Relaxed structures from a DFT study of these cases:
- a single Mo adatom on TiN(111), with a full layer of O in the places of the next N
- a 2-atom Mo cluster on TiN(111), with a full layer of O in the places of the next N
- a 3-atom Mo cluster on TiN(111), with a full layer of O in the places of the next N
- a 4-atom Mo cluster on TiN(111), with a full layer of O in the places of the next N
- a 5-atom Mo cluster on TiN(111), with a full layer of O in the places of the next N
- a 6-atom Mo cluster on TiN(111), with a full layer of O in the places of the next N

They can include metastable forms and reference structures, such as a clean host or a free molecule. Learned potentials proposed many of the starting structures, and made any amorphous part.

A slab (Mo6N36O24Ti48, net moment 0.6 μB), relaxed in r2SCAN+rVV10 with the first 48 atoms held:
114
Lattice="10.3475 0 0 -5.1737 8.9612 0 0 0 27.7" pbc="T T F"
O 1.725 0 2
O 6.898 0 2
O -0.862 1.494 2
O 4.311 1.494 2
O 1.725 2.987 2
O 6.898 2.987 2
O -0.862 4.481 2
O 4.311 4.481 2
O -3.449 5.974 2
O 1.725 5.974 2
O -0.862 7.468 2
O 4.311 7.468 2
Ti 3.449 0 2.95
Ti 8.623 0 2.95
Ti 0.862 1.494 2.95
Ti 6.036 1.494 2.95
Ti -1.725 2.987 2.95
Ti 3.449 2.987 2.95
Ti 0.862 4.481 2.95
Ti 6.036 4.481 2.95
Ti -1.725 5.974 2.95
Ti 3.449 5.974 2.95
Ti -4.312 7.468 2.95
Ti 0.862 7.468 2.95
N 0 0 4.17
N 5.174 0 4.17
N 2.587 1.494 4.17
N 7.761 1.494 4.17
N 0 2.987 4.17
N 5.174 2.987 4.17
N -2.587 4.481 4.17
N 2.587 4.481 4.17
N 0 5.974 4.17
N 5.174 5.974 4.17
N -2.587 7.468 4.17
N 2.587 7.468 4.17
Ti 1.725 0 5.389
Ti 6.898 0 5.389
Ti -0.862 1.494 5.389
Ti 4.311 1.494 5.389
Ti 1.725 2.987 5.389
Ti 6.898 2.987 5.389
Ti -0.862 4.481 5.389
Ti 4.311 4.481 5.389
Ti -3.449 5.974 5.389
Ti 1.725 5.974 5.389
Ti -0.862 7.468 5.389
Ti 4.311 7.468 5.389
N 8.623 0.004 6.61
N 0.864 1.494 6.612
N 6.033 1.498 6.61
N -1.728 2.992 6.614
N 3.451 2.984 6.615
N 0.864 4.48 6.611
N 6.03 4.481 6.615
N -1.724 5.972 6.612
N 3.451 5.97 6.613
N 0.864 7.466 6.61
N 6.036 7.464 6.614
N -1.722 8.959 6.611
Ti 5.187 0.002 7.837
Ti 2.587 1.483 7.833
Ti 7.755 1.495 7.82
Ti -0.005 2.988 7.833
Ti 2.588 4.472 7.84
Ti 7.747 4.485 7.844
Ti 0.001 5.974 7.826
Ti 5.169 5.977 7.849
Ti -2.589 7.47 7.84
Ti 2.599 7.466 7.823
Ti 5.175 8.957 7.839
Ti 5.177 2.985 7.853
N 6.882 0.003 9.05
N -0.868 1.507 9.049
N -0.867 7.457 9.049
N 1.73 0.008 9.06
N 4.312 1.502 9.064
N 1.732 3.002 9.066
N 6.899 2.981 9.079
N -0.854 4.474 9.064
N 4.318 4.477 9.073
N 1.72 5.967 9.06
N 6.9 5.964 9.068
N 4.309 7.46 9.058
Ti 3.491 0.004 10.236
Ti 8.588 0.002 10.168
Ti 0.882 1.537 10.238
Ti -4.295 7.468 10.205
Ti 6.001 1.506 10.298
Ti -1.726 3.003 10.283
Ti 3.466 3.019 10.288
Ti 0.86 4.475 10.334
Ti 6.047 4.466 10.295
Ti -1.707 5.925 10.266
Ti 3.435 5.95 10.251
Ti 0.812 7.465 10.253
O -0.03 0.062 11.199
O 0 2.989 11.257
O 5.175 2.986 11.282
O -2.587 4.483 11.275
O 2.58 4.482 11.277
O 0.007 5.974 11.264
O 2.544 7.449 11.318
O -2.528 7.451 11.324
O 0.015 8.947 11.262
O 2.601 1.464 11.372
O 7.762 1.458 11.384
O 5.165 5.996 11.403
Mo -0.027 0.234 13.227
Mo 5.158 6.8 13.302
Mo 2.835 7.733 13.327
Mo -2.855 7.767 13.318
Mo 8.026 0.944 13.383
Mo 2.287 0.967 13.367

A slab (Mo6N36O24Ti48, net moment 1.1 μB), relaxed in r2SCAN+rVV10 with the first 48 atoms held:
114
Lattice="10.3475 0 0 -5.1737 8.9612 0 0 0 27.7" pbc="T T F"
O 1.725 0 2
O 6.898 0 2
O -0.862 1.494 2
O 4.311 1.494 2
O 1.725 2.987 2
O 6.898 2.987 2
O -0.862 4.481 2
O 4.311 4.481 2
O -3.449 5.974 2
O 1.725 5.974 2
O -0.862 7.468 2
O 4.311 7.468 2
Ti 3.449 0 2.95
Ti 8.623 0 2.95
Ti 0.862 1.494 2.95
Ti 6.036 1.494 2.95
Ti -1.725 2.987 2.95
Ti 3.449 2.987 2.95
Ti 0.862 4.481 2.95
Ti 6.036 4.481 2.95
Ti -1.725 5.974 2.95
Ti 3.449 5.974 2.95
Ti -4.312 7.468 2.95
Ti 0.862 7.468 2.95
N 0 0 4.17
N 5.174 0 4.17
N 2.587 1.494 4.17
N 7.761 1.494 4.17
N 0 2.987 4.17
N 5.174 2.987 4.17
N -2.587 4.481 4.17
N 2.587 4.481 4.17
N 0 5.974 4.17
N 5.174 5.974 4.17
N -2.587 7.468 4.17
N 2.587 7.468 4.17
Ti 1.725 0 5.389
Ti 6.898 0 5.389
Ti -0.862 1.494 5.389
Ti 4.311 1.494 5.389
Ti 1.725 2.987 5.389
Ti 6.898 2.987 5.389
Ti -0.862 4.481 5.389
Ti 4.311 4.481 5.389
Ti -3.449 5.974 5.389
Ti 1.725 5.974 5.389
Ti -0.862 7.468 5.389
Ti 4.311 7.468 5.389
N 8.623 0.008 6.611
N 0.86 1.494 6.611
N 6.034 1.493 6.611
N -1.724 2.992 6.612
N 3.449 2.979 6.611
N 0.864 4.477 6.606
N 6.035 4.478 6.616
N -1.721 5.974 6.616
N 3.455 5.974 6.613
N -4.312 7.47 6.616
N 0.864 7.471 6.607
N -1.724 8.957 6.612
Ti 10.342 0.002 7.839
Ti 2.585 1.481 7.835
Ti 7.759 1.506 7.835
Ti 0.002 2.988 7.84
Ti 5.169 2.985 7.839
Ti -2.591 4.488 7.836
Ti 2.598 4.478 7.811
Ti 0.022 5.974 7.833
Ti 5.191 5.974 7.834
Ti -2.591 7.46 7.836
Ti 2.598 7.47 7.811
Ti 0.001 8.96 7.841
N 1.699 5.974 9.046
N 6.886 0.003 9.065
N -0.856 1.483 9.062
N 4.317 1.505 9.062
N 1.712 2.984 9.065
N 6.898 2.989 9.066
N -0.846 4.473 9.056
N 4.316 4.478 9.061
N -3.448 5.974 9.069
N -0.846 7.476 9.056
N 4.316 7.47 9.061
N -3.45 8.96 9.066
Ti 6.06 4.458 10.234
Ti -1.663 5.974 10.205
Ti 3.352 5.974 10.183
Ti -4.287 7.49 10.233
Ti 3.481 0.041 10.252
Ti 8.572 0.032 10.265
Ti 0.848 1.474 10.304
Ti 6.022 1.513 10.304
Ti -1.694 2.947 10.251
Ti 3.399 2.955 10.264
Ti 0.863 4.462 10.336
Ti 0.863 7.487 10.334
O 0.034 5.974 11.249
O 2.572 1.467 11.266
O 7.746 1.52 11.266
O 0.007 2.989 11.26
O -2.487 4.473 11.33
O 2.612 4.478 11.266
O 5.044 5.974 11.341
O -2.487 7.476 11.33
O 2.612 7.471 11.266
O 0.007 8.96 11.26
O 10.265 0.013 11.384
O 5.091 2.975 11.384
Mo 5.069 4.555 12.851
Mo 5.069 7.393 12.851
Mo 7.233 4.607 13.264
Mo -3.114 7.341 13.264
Mo 5.476 5.974 14.994
Mo -2.71 5.975 15.276

A slab (Mo6N36O24Ti48, net moment 0.6 μB), relaxed in r2SCAN+rVV10 with the first 48 atoms held:
114
Lattice="10.3475 0 0 -5.1737 8.9612 0 0 0 27.7" pbc="T T F"
O 1.725 0 2
O 6.898 0 2
O -0.862 1.494 2
O 4.311 1.494 2
O 1.725 2.987 2
O 6.898 2.987 2
O -0.862 4.481 2
O 4.311 4.481 2
O -3.449 5.974 2
O 1.725 5.974 2
O -0.862 7.468 2
O 4.311 7.468 2
Ti 3.449 0 2.95
Ti 8.623 0 2.95
Ti 0.862 1.494 2.95
Ti 6.036 1.494 2.95
Ti -1.725 2.987 2.95
Ti 3.449 2.987 2.95
Ti 0.862 4.481 2.95
Ti 6.036 4.481 2.95
Ti -1.725 5.974 2.95
Ti 3.449 5.974 2.95
Ti -4.312 7.468 2.95
Ti 0.862 7.468 2.95
N 0 0 4.17
N 5.174 0 4.17
N 2.587 1.494 4.17
N 7.761 1.494 4.17
N 0 2.987 4.17
N 5.174 2.987 4.17
N -2.587 4.481 4.17
N 2.587 4.481 4.17
N 0 5.974 4.17
N 5.174 5.974 4.17
N -2.587 7.468 4.17
N 2.587 7.468 4.17
Ti 1.725 0 5.389
Ti 6.898 0 5.389
Ti -0.862 1.494 5.389
Ti 4.311 1.494 5.389
Ti 1.725 2.987 5.389
Ti 6.898 2.987 5.389
Ti -0.862 4.481 5.389
Ti 4.311 4.481 5.389
Ti -3.449 5.974 5.389
Ti 1.725 5.974 5.389
Ti -0.862 7.468 5.389
Ti 4.311 7.468 5.389
N 3.439 -0.001 6.609
N 0.858 1.498 6.614
N 6.038 1.495 6.608
N -1.719 2.991 6.612
N 3.444 2.991 6.612
N 0.858 4.478 6.614
N 6.036 4.487 6.612
N -1.728 5.971 6.615
N 3.455 5.972 6.612
N 0.866 7.46 6.608
N 6.035 7.464 6.616
N 3.457 8.96 6.612
Ti 2.582 1.496 7.827
Ti 7.767 1.497 7.81
Ti 5.174 2.99 7.809
Ti 2.575 4.491 7.847
Ti -0.007 5.976 7.834
Ti -2.583 7.466 7.84
Ti 2.595 7.464 7.82
Ti -0.01 8.949 7.799
Ti 0 2.986 7.858
Ti 7.749 4.466 7.857
Ti 5.172 5.973 7.855
Ti -5.16 8.96 7.852
N 6.914 -0.001 9.021
N 4.304 1.501 9.029
N -0.874 7.454 9.046
N 1.719 0.002 9.071
N -0.859 1.5 9.084
N 1.721 2.978 9.072
N 6.912 3.015 9.055
N -0.865 4.466 9.078
N 4.315 4.493 9.075
N 1.733 5.962 9.059
N 6.886 5.968 9.078
N 4.301 7.464 9.075
Ti 6.069 1.56 10.147
Ti -1.749 5.928 10.247
Ti 0.867 7.432 10.162
Ti -1.754 8.949 10.192
Ti 8.665 0.004 10.286
Ti 0.871 1.499 10.317
Ti 3.43 3.042 10.259
Ti 8.627 2.975 10.335
Ti 0.871 4.448 10.282
Ti 6.024 4.489 10.334
Ti 3.44 5.997 10.323
Ti 6.003 7.459 10.281
O 5.246 0.052 11.143
O 0.009 0.002 11.271
O 7.7 1.414 11.333
O 2.702 1.498 11.348
O 5.126 2.914 11.334
O 0.001 2.981 11.28
O 2.579 4.493 11.269
O 7.745 4.461 11.278
O 5.159 5.973 11.278
O 2.529 7.553 11.339
O -0.001 5.974 11.371
O -2.605 7.451 11.373
Mo 1.247 8.913 12.839
Mo 4.286 1.294 12.877
Mo 0.027 6.725 13.312
Mo -1.96 7.76 13.308
Mo 3.299 0.89 14.841
Mo 0.119 8.754 14.955

A slab (Mo6N36O24Ti48, net moment 0.2 μB), relaxed in RPBE with the first 48 atoms held:
114
Lattice="10.3475 0 0 -5.1737 8.9612 0 0 0 27.7" pbc="T T F"
O 1.725 0 2
O 6.898 0 2
O -0.862 1.494 2
O 4.311 1.494 2
O 1.725 2.987 2
O 6.898 2.987 2
O -0.862 4.481 2
O 4.311 4.481 2
O -3.449 5.974 2
O 1.725 5.974 2
O -0.862 7.468 2
O 4.311 7.468 2
Ti 3.449 0 2.95
Ti 8.623 0 2.95
Ti 0.862 1.494 2.95
Ti 6.036 1.494 2.95
Ti -1.725 2.987 2.95
Ti 3.449 2.987 2.95
Ti 0.862 4.481 2.95
Ti 6.036 4.481 2.95
Ti -1.725 5.974 2.95
Ti 3.449 5.974 2.95
Ti -4.312 7.468 2.95
Ti 0.862 7.468 2.95
N 0 0 4.17
N 5.174 0 4.17
N 2.587 1.494 4.17
N 7.761 1.494 4.17
N 0 2.987 4.17
N 5.174 2.987 4.17
N -2.587 4.481 4.17
N 2.587 4.481 4.17
N 0 5.974 4.17
N 5.174 5.974 4.17
N -2.587 7.468 4.17
N 2.587 7.468 4.17
Ti 1.725 0 5.389
Ti 6.898 0 5.389
Ti -0.862 1.494 5.389
Ti 4.311 1.494 5.389
Ti 1.725 2.987 5.389
Ti 6.898 2.987 5.389
Ti -0.862 4.481 5.389
Ti 4.311 4.481 5.389
Ti -3.449 5.974 5.389
Ti 1.725 5.974 5.389
Ti -0.862 7.468 5.389
Ti 4.311 7.468 5.389
N 8.622 0.005 6.642
N 0.864 1.494 6.644
N 6.034 1.499 6.645
N -1.728 2.991 6.647
N 3.451 2.984 6.649
N 0.864 4.48 6.644
N 6.03 4.48 6.648
N -1.724 5.972 6.646
N 3.451 5.97 6.647
N 0.865 7.466 6.644
N 6.036 7.464 6.646
N -1.722 8.959 6.644
Ti 5.187 0.001 7.897
Ti 2.586 1.483 7.885
Ti 7.755 1.494 7.877
Ti -0.003 2.985 7.89
Ti 5.177 2.989 7.913
Ti 2.589 4.471 7.902
Ti 7.746 4.486 7.902
Ti 0.003 5.974 7.88
Ti 5.172 5.979 7.899
Ti -2.588 7.47 7.891
Ti 2.601 7.468 7.88
Ti -5.172 8.957 7.893
N 1.732 0.006 9.13
N 6.884 0.004 9.126
N -0.867 1.506 9.124
N 4.313 1.501 9.14
N 1.734 3.003 9.137
N -0.856 4.474 9.139
N 4.316 4.476 9.149
N 1.721 5.967 9.135
N 6.899 5.964 9.142
N -0.866 7.457 9.123
N 4.308 7.462 9.131
N 6.897 2.984 9.157
Ti 3.486 0.006 10.333
Ti 8.588 0.006 10.263
Ti 0.879 1.541 10.313
Ti 3.437 5.948 10.344
Ti -4.302 7.467 10.278
Ti 0.817 7.465 10.342
Ti 6.005 1.503 10.389
Ti -1.724 3.003 10.381
Ti 3.464 3.01 10.384
Ti 0.861 4.476 10.425
Ti 6.05 4.459 10.389
Ti -1.707 5.931 10.355
O -0.018 0.06 11.339
O 0.003 2.988 11.382
O 5.176 2.989 11.411
O -2.586 4.483 11.402
O 2.582 4.48 11.403
O 0.006 5.973 11.391
O 0.011 8.946 11.384
O 2.592 1.439 11.535
O 7.764 1.443 11.543
O -2.54 7.454 11.473
O 2.557 7.451 11.468
O 5.161 6.037 11.565
Mo -0.018 0.164 13.381
Mo 5.17 6.749 13.504
Mo -2.824 7.717 13.495
Mo 2.817 7.694 13.503
Mo 2.302 0.924 13.56
Mo 8.017 0.904 13.571

A slab (Mo6N36O24Ti48, net moment 0.5 μB), relaxed in PBEsol with the first 48 atoms held:
114
Lattice="10.3475 0 0 -5.1737 8.9612 0 0 0 27.7" pbc="T T F"
O 1.725 0 2
O 6.898 0 2
O -0.862 1.494 2
O 4.311 1.494 2
O 1.725 2.987 2
O 6.898 2.987 2
O -0.862 4.481 2
O 4.311 4.481 2
O -3.449 5.974 2
O 1.725 5.974 2
O -0.862 7.468 2
O 4.311 7.468 2
Ti 3.449 0 2.95
Ti 8.623 0 2.95
Ti 0.862 1.494 2.95
Ti 6.036 1.494 2.95
Ti -1.725 2.987 2.95
Ti 3.449 2.987 2.95
Ti 0.862 4.481 2.95
Ti 6.036 4.481 2.95
Ti -1.725 5.974 2.95
Ti 3.449 5.974 2.95
Ti -4.312 7.468 2.95
Ti 0.862 7.468 2.95
N 0 0 4.17
N 5.174 0 4.17
N 2.587 1.494 4.17
N 7.761 1.494 4.17
N 0 2.987 4.17
N 5.174 2.987 4.17
N -2.587 4.481 4.17
N 2.587 4.481 4.17
N 0 5.974 4.17
N 5.174 5.974 4.17
N -2.587 7.468 4.17
N 2.587 7.468 4.17
Ti 1.725 0 5.389
Ti 6.898 0 5.389
Ti -0.862 1.494 5.389
Ti 4.311 1.494 5.389
Ti 1.725 2.987 5.389
Ti 6.898 2.987 5.389
Ti -0.862 4.481 5.389
Ti 4.311 4.481 5.389
Ti -3.449 5.974 5.389
Ti 1.725 5.974 5.389
Ti -0.862 7.468 5.389
Ti 4.311 7.468 5.389
N 8.622 0.005 6.597
N 0.864 1.494 6.599
N 6.032 1.499 6.597
N -1.727 2.992 6.602
N 3.452 2.984 6.602
N 0.865 4.48 6.598
N 6.031 4.481 6.602
N -1.724 5.972 6.6
N 3.452 5.97 6.601
N 0.864 7.466 6.597
N 6.036 7.465 6.602
N -1.723 8.959 6.599
Ti 5.187 0.002 7.817
Ti 2.586 1.484 7.815
Ti 7.752 1.496 7.801
Ti -0.003 2.987 7.812
Ti 5.178 2.988 7.832
Ti 2.589 4.473 7.821
Ti 7.747 4.485 7.825
Ti 0.002 5.974 7.805
Ti 5.171 5.978 7.828
Ti -2.588 7.468 7.819
Ti 2.598 7.466 7.804
Ti -5.171 8.96 7.816
N 1.731 0.007 9.028
N 6.879 0.004 9.016
N -0.867 1.508 9.017
N 4.315 1.502 9.031
N 1.735 3.004 9.03
N 6.897 2.984 9.048
N -0.856 4.474 9.03
N 4.318 4.475 9.039
N 1.721 5.967 9.026
N 6.901 5.964 9.037
N -0.865 7.457 9.015
N 4.309 7.462 9.024
Ti 8.582 0.003 10.119
Ti 3.494 0.003 10.199
Ti 0.884 1.549 10.196
Ti -1.721 3.004 10.243
Ti 3.469 3.019 10.243
Ti 6.053 4.461 10.25
Ti -1.704 5.922 10.222
Ti 3.433 5.942 10.207
Ti -4.3 7.469 10.154
Ti 0.809 7.464 10.209
Ti 6 1.505 10.253
Ti 0.864 4.476 10.279
O -0.032 0.068 11.141
O 0.001 2.992 11.218
O 5.176 2.988 11.24
O -2.585 4.482 11.235
O 2.583 4.481 11.235
O 0.007 5.974 11.221
O 0.014 8.946 11.222
O 2.605 1.451 11.346
O 2.558 7.446 11.286
O -2.529 7.455 11.291
O 7.759 1.444 11.358
O 5.153 6.018 11.382
Mo -0.031 0.195 13.144
Mo 2.267 0.937 13.306
Mo 8.041 0.912 13.322
Mo 5.153 6.791 13.256
Mo -2.879 7.749 13.253
Mo 2.862 7.706 13.263

A slab (Mo6N36O24Ti48, net moment 0.7 μB), relaxed in RPBE with the first 48 atoms held:
114
Lattice="10.3475 0 0 -5.1737 8.9612 0 0 0 27.7" pbc="T T F"
O 1.725 0 2
O 6.898 0 2
O -0.862 1.494 2
O 4.311 1.494 2
O 1.725 2.987 2
O 6.898 2.987 2
O -0.862 4.481 2
O 4.311 4.481 2
O -3.449 5.974 2
O 1.725 5.974 2
O -0.862 7.468 2
O 4.311 7.468 2
Ti 3.449 0 2.95
Ti 8.623 0 2.95
Ti 0.862 1.494 2.95
Ti 6.036 1.494 2.95
Ti -1.725 2.987 2.95
Ti 3.449 2.987 2.95
Ti 0.862 4.481 2.95
Ti 6.036 4.481 2.95
Ti -1.725 5.974 2.95
Ti 3.449 5.974 2.95
Ti -4.312 7.468 2.95
Ti 0.862 7.468 2.95
N 0 0 4.17
N 5.174 0 4.17
N 2.587 1.494 4.17
N 7.761 1.494 4.17
N 0 2.987 4.17
N 5.174 2.987 4.17
N -2.587 4.481 4.17
N 2.587 4.481 4.17
N 0 5.974 4.17
N 5.174 5.974 4.17
N -2.587 7.468 4.17
N 2.587 7.468 4.17
Ti 1.725 0 5.389
Ti 6.898 0 5.389
Ti -0.862 1.494 5.389
Ti 4.311 1.494 5.389
Ti 1.725 2.987 5.389
Ti 6.898 2.987 5.389
Ti -0.862 4.481 5.389
Ti 4.311 4.481 5.389
Ti -3.449 5.974 5.389
Ti 1.725 5.974 5.389
Ti -0.862 7.468 5.389
Ti 4.311 7.468 5.389
N 8.622 0.009 6.645
N 0.86 1.493 6.645
N 6.034 1.494 6.645
N -1.724 2.992 6.645
N 3.449 2.979 6.645
N 0.865 4.476 6.64
N 6.036 4.479 6.647
N -1.722 5.974 6.648
N 3.455 5.974 6.645
N -4.312 7.47 6.647
N 0.865 7.472 6.64
N -1.724 8.956 6.645
Ti 5.174 0 7.896
Ti 2.584 1.48 7.893
Ti 7.758 1.508 7.893
Ti 0.001 2.988 7.896
Ti 5.168 2.989 7.894
Ti -2.59 4.488 7.89
Ti 2.601 4.478 7.866
Ti 0.02 5.974 7.887
Ti 5.188 5.974 7.891
Ti -2.59 7.461 7.89
Ti 2.601 7.47 7.866
Ti 5.168 8.96 7.894
N 6.887 0.005 9.141
N -0.857 1.484 9.138
N 4.317 1.503 9.138
N 1.713 2.983 9.141
N 6.897 2.99 9.139
N -0.847 4.473 9.131
N 4.314 4.479 9.135
N -3.447 5.974 9.138
N 1.705 5.974 9.12
N -0.847 7.475 9.131
N 4.314 7.47 9.135
N -3.45 8.958 9.139
Ti 3.476 0.038 10.347
Ti -1.698 2.95 10.347
Ti 6.06 4.459 10.315
Ti -1.669 5.974 10.297
Ti 3.36 5.974 10.282
Ti -4.288 7.49 10.315
Ti 8.578 0.025 10.36
Ti 0.851 1.47 10.398
Ti 6.025 1.518 10.398
Ti 3.405 2.962 10.36
Ti 0.86 4.459 10.427
Ti 0.86 7.489 10.427
O 5.18 0.001 11.388
O 2.574 1.471 11.392
O 7.747 1.516 11.392
O 0.007 2.986 11.388
O 2.598 4.479 11.386
O 0.033 5.974 11.369
O 2.598 7.47 11.386
O 5.099 2.997 11.528
O -2.496 4.477 11.473
O 5.053 5.974 11.504
O -2.496 7.472 11.473
O 5.1 8.951 11.528
Mo 5.102 4.562 13.059
Mo 5.102 7.386 13.059
Mo 7.277 4.588 13.456
Mo -3.07 7.36 13.456
Mo 5.525 5.974 15.224
Mo -2.623 5.974 15.477

A slab (Mo6N36O24Ti48, net moment 0.6 μB), relaxed in PBEsol with the first 48 atoms held:
114
Lattice="10.3475 0 0 -5.1737 8.9612 0 0 0 27.7" pbc="T T F"
O 1.725 0 2
O 6.898 0 2
O -0.862 1.494 2
O 4.311 1.494 2
O 1.725 2.987 2
O 6.898 2.987 2
O -0.862 4.481 2
O 4.311 4.481 2
O -3.449 5.974 2
O 1.725 5.974 2
O -0.862 7.468 2
O 4.311 7.468 2
Ti 3.449 0 2.95
Ti 8.623 0 2.95
Ti 0.862 1.494 2.95
Ti 6.036 1.494 2.95
Ti -1.725 2.987 2.95
Ti 3.449 2.987 2.95
Ti 0.862 4.481 2.95
Ti 6.036 4.481 2.95
Ti -1.725 5.974 2.95
Ti 3.449 5.974 2.95
Ti -4.312 7.468 2.95
Ti 0.862 7.468 2.95
N 0 0 4.17
N 5.174 0 4.17
N 2.587 1.494 4.17
N 7.761 1.494 4.17
N 0 2.987 4.17
N 5.174 2.987 4.17
N -2.587 4.481 4.17
N 2.587 4.481 4.17
N 0 5.974 4.17
N 5.174 5.974 4.17
N -2.587 7.468 4.17
N 2.587 7.468 4.17
Ti 1.725 0 5.389
Ti 6.898 0 5.389
Ti -0.862 1.494 5.389
Ti 4.311 1.494 5.389
Ti 1.725 2.987 5.389
Ti 6.898 2.987 5.389
Ti -0.862 4.481 5.389
Ti 4.311 4.481 5.389
Ti -3.449 5.974 5.389
Ti 1.725 5.974 5.389
Ti -0.862 7.468 5.389
Ti 4.311 7.468 5.389
N 8.622 0.008 6.598
N 0.859 1.494 6.597
N 6.033 1.493 6.597
N -1.724 2.993 6.599
N 3.449 2.98 6.598
N 0.864 4.478 6.593
N 6.036 4.479 6.604
N -1.722 5.974 6.604
N 3.457 5.974 6.598
N -4.311 7.47 6.604
N 0.864 7.471 6.593
N -1.724 8.956 6.6
Ti 10.343 0.003 7.817
Ti 2.583 1.48 7.812
Ti 7.757 1.507 7.812
Ti 0.003 2.99 7.817
Ti 5.169 2.985 7.817
Ti -2.588 4.488 7.818
Ti 2.6 4.48 7.789
Ti 0.019 5.974 7.814
Ti 5.189 5.974 7.818
Ti -2.587 7.461 7.817
Ti 2.6 7.469 7.789
Ti 0.003 8.959 7.817
N 1.726 -0.001 9.031
N 6.886 0.006 9.028
N -0.857 1.487 9.027
N 4.316 1.501 9.027
N 1.712 2.982 9.028
N 6.9 2.988 9.031
N -0.847 4.474 9.026
N 4.317 4.477 9.03
N -3.448 5.974 9.042
N 1.696 5.974 9.008
N -0.846 7.475 9.026
N 4.317 7.472 9.03
Ti 3.343 5.974 10.137
Ti 3.486 0.044 10.212
Ti 8.571 0.029 10.216
Ti -1.688 2.944 10.212
Ti 3.397 2.958 10.216
Ti 6.061 4.45 10.185
Ti -1.656 5.974 10.171
Ti -4.286 7.499 10.184
Ti 0.851 1.475 10.258
Ti 6.025 1.513 10.258
Ti 0.862 4.463 10.282
Ti 0.862 7.486 10.281
O 5.183 -0.001 11.215
O 2.574 1.472 11.22
O 7.748 1.515 11.22
O 0.01 2.988 11.215
O 2.616 4.476 11.231
O 0.036 5.974 11.206
O 2.616 7.473 11.231
O -2.489 4.471 11.306
O 5.034 5.974 11.296
O -2.489 7.478 11.306
O 10.269 0.037 11.353
O 5.095 2.951 11.353
Mo 5.008 4.545 12.741
Mo 5.007 7.404 12.74
Mo 7.178 4.622 13.195
Mo -3.169 7.327 13.195
Mo 5.37 5.974 14.854
Mo -2.807 5.974 15.19
